Relaxed structures: AgCd2AlTe4

In AgCd2AlTe4, every Ag atom was replaced by Li, Na, Cu or Au. Each began in the structure of AgCd2AlTe4, and the atoms and the lattice relaxed within its symmetry.

AgCd2AlTe4 (I-42m), relaxed in PBE0 (VASP):
{"group": "I-42m", "cell": {"a": 6.471, "c": 12.6}, "sites": [["Ag", "2a", 0, 0, 0], ["Al", "2b", 0, 0, 0.5], ["Cd", "4d", 0, 0.5, 0.25], ["Te", "8i", 0.2375, 0.2375, 0.6175]]}

AgCd2AlTe4 (I-42m), relaxed in AM05 (SIESTA):
{"group": "I-42m", "cell": {"a": 6.406, "c": 12.546}, "sites": [["Ag", "2a", 0, 0, 0], ["Al", "2b", 0, 0, 0.5], ["Cd", "4d", 0, 0.5, 0.25], ["Te", "8i", 0.2415, 0.2415, 0.6177]]}

LiCd2AlTe4 (I-42m), relaxed in r2SCAN (GPAW):
{"group": "I-42m", "cell": {"a": 6.476, "c": 12.413}, "sites": [["Al", "2b", 0, 0, 0.5], ["Cd", "4d", 0, 0.5, 0.25], ["Li", "2a", 0, 0, 0], ["Te", "8i", 0.2399, 0.2399, 0.6163]]}

LiCd2AlTe4 (I-42m), relaxed in PBE0 (VASP):
{"group": "I-42m", "cell": {"a": 6.473, "c": 12.433}, "sites": [["Al", "2b", 0, 0, 0.5], ["Cd", "4d", 0, 0.5, 0.25], ["Li", "2a", 0, 0, 0], ["Te", "8i", 0.24, 0.24, 0.6156]]}

LiCd2AlTe4 (I-42m), relaxed in HSE06 (VASP):
{"group": "I-42m", "cell": {"a": 6.477, "c": 12.45}, "sites": [["Al", "2b", 0, 0, 0.5], ["Cd", "4d", 0, 0.5, 0.25], ["Li", "2a", 0, 0, 0], ["Te", "8i", 0.2399, 0.2399, 0.6155]]}

LiCd2AlTe4 (I-42m), relaxed in AM05 (SIESTA):
{"group": "I-42m", "cell": {"a": 6.454, "c": 12.328}, "sites": [["Al", "2b", 0, 0, 0.5], ["Cd", "4d", 0, 0.5, 0.25], ["Li", "2a", 0, 0, 0], ["Te", "8i", 0.2414, 0.2414, 0.6166]]}

NaCd2AlTe4 (I-42m), relaxed in r2SCAN (GPAW):
{"group": "I-42m", "cell": {"a": 6.759, "c": 12.108}, "sites": [["Al", "2b", 0, 0, 0.5], ["Cd", "4d", 0, 0.5, 0.25], ["Na", "2a", 0, 0, 0], ["Te", "8i", 0.2255, 0.2255, 0.6229]]}

NaCd2AlTe4 (I-42m), relaxed in PBE0 (VASP):
{"group": "I-42m", "cell": {"a": 6.759, "c": 12.171}, "sites": [["Al", "2b", 0, 0, 0.5], ["Cd", "4d", 0, 0.5, 0.25], ["Na", "2a", 0, 0, 0], ["Te", "8i", 0.2248, 0.2248, 0.6226]]}

NaCd2AlTe4 (I-42m), relaxed in HSE06 (VASP):
{"group": "I-42m", "cell": {"a": 6.761, "c": 12.19}, "sites": [["Al", "2b", 0, 0, 0.5], ["Cd", "4d", 0, 0.5, 0.25], ["Na", "2a", 0, 0, 0], ["Te", "8i", 0.2247, 0.2247, 0.6225]]}

NaCd2AlTe4 (I-42m), relaxed in AM05 (SIESTA):
{"group": "I-42m", "cell": {"a": 6.746, "c": 12.007}, "sites": [["Al", "2b", 0, 0, 0.5], ["Cd", "4d", 0, 0.5, 0.25], ["Na", "2a", 0, 0, 0], ["Te", "8i", 0.2263, 0.2263, 0.6237]]}

CuCd2AlTe4 (I-42m), relaxed in r2SCAN (GPAW):
{"group": "I-42m", "cell": {"a": 6.259, "c": 12.65}, "sites": [["Al", "2b", 0, 0, 0.5], ["Cd", "4d", 0, 0.5, 0.25], ["Cu", "2a", 0, 0, 0], ["Te", "8i", 0.2475, 0.2475, 0.1124]]}

CuCd2AlTe4 (I-42m), relaxed in PBE0 (VASP):
{"group": "I-42m", "cell": {"a": 6.29, "c": 12.642}, "sites": [["Al", "2b", 0, 0, 0.5], ["Cd", "4d", 0, 0.5, 0.25], ["Cu", "2a", 0, 0, 0], ["Te", "8i", 0.2499, 0.2499, 0.1125]]}

CuCd2AlTe4 (I-42m), relaxed in AM05 (SIESTA):
{"group": "I-42m", "cell": {"a": 6.225, "c": 12.629}, "sites": [["Al", "2b", 0, 0, 0.5], ["Cd", "4d", 0, 0.5, 0.25], ["Cu", "2a", 0, 0, 0], ["Te", "8i", 0.2456, 0.2456, 0.1128]]}

AuCd2AlTe4 (I-42m), relaxed in r2SCAN (GPAW):
{"group": "I-42m", "cell": {"a": 6.393, "c": 12.68}, "sites": [["Al", "2b", 0, 0, 0.5], ["Au", "2a", 0, 0, 0], ["Cd", "4d", 0, 0.5, 0.25], ["Te", "8i", 0.2417, 0.2417, 0.6169]]}

AuCd2AlTe4 (I-42m), relaxed in PBE0 (VASP):
{"group": "I-42m", "cell": {"a": 6.398, "c": 12.704}, "sites": [["Al", "2b", 0, 0, 0.5], ["Au", "2a", 0, 0, 0], ["Cd", "4d", 0, 0.5, 0.25], ["Te", "8i", 0.2413, 0.2413, 0.6164]]}

AuCd2AlTe4 (I-42m), relaxed in HSE06 (VASP):
{"group": "I-42m", "cell": {"a": 6.402, "c": 12.723}, "sites": [["Al", "2b", 0, 0, 0.5], ["Au", "2a", 0, 0, 0], ["Cd", "4d", 0, 0.5, 0.25], ["Te", "8i", 0.2414, 0.2414, 0.6162]]}

AuCd2AlTe4 (I-42m), relaxed in AM05 (SIESTA):
{"group": "I-42m", "cell": {"a": 6.36, "c": 12.679}, "sites": [["Al", "2b", 0, 0, 0.5], ["Au", "2a", 0, 0, 0], ["Cd", "4d", 0, 0.5, 0.25], ["Te", "8i", 0.2434, 0.2434, 0.6176]]}

AuCd2AlTe4 (I-42m), held on the lattice of AgCd2AlTe4, relaxed in PBEsol (VASP):
{"group": "I-42m", "cell": {"a": 6.389, "c": 12.56}, "sites": [["Al", "2b", 0, 0, 0.5], ["Au", "2a", 0, 0, 0], ["Cd", "4d", 0, 0.5, 0.25], ["Te", "8i", 0.2443, 0.2443, 0.6166]]}

AuCd2AlTe4 (I-42m), held on the lattice of AgCd2AlTe4, relaxed in r2SCAN (GPAW):
{"group": "I-42m", "cell": {"a": 6.455, "c": 12.58}, "sites": [["Al", "2b", 0, 0, 0.5], ["Au", "2a", 0, 0, 0], ["Cd", "4d", 0, 0.5, 0.25], ["Te", "8i", 0.2415, 0.2415, 0.6168]]}

AuCd2AlTe4 (I-42m), held on the lattice of AgCd2AlTe4, relaxed in PBE0 (VASP):
{"group": "I-42m", "cell": {"a": 6.471, "c": 12.601}, "sites": [["Al", "2b", 0, 0, 0.5], ["Au", "2a", 0, 0, 0], ["Cd", "4d", 0, 0.5, 0.25], ["Te", "8i", 0.2409, 0.2409, 0.6163]]}

AuCd2AlTe4 (I-42m), held on the lattice of AgCd2AlTe4, relaxed in HSE06 (VASP):
{"group": "I-42m", "cell": {"a": 6.475, "c": 12.619}, "sites": [["Al", "2b", 0, 0, 0.5], ["Au", "2a", 0, 0, 0], ["Cd", "4d", 0, 0.5, 0.25], ["Te", "8i", 0.2411, 0.2411, 0.6161]]}

AuCd2AlTe4 (I-42m), held on the lattice of AgCd2AlTe4, relaxed in AM05 (SIESTA):
{"group": "I-42m", "cell": {"a": 6.406, "c": 12.546}, "sites": [["Al", "2b", 0, 0, 0.5], ["Au", "2a", 0, 0, 0], ["Cd", "4d", 0, 0.5, 0.25], ["Te", "8i", 0.2432, 0.2432, 0.6175]]}
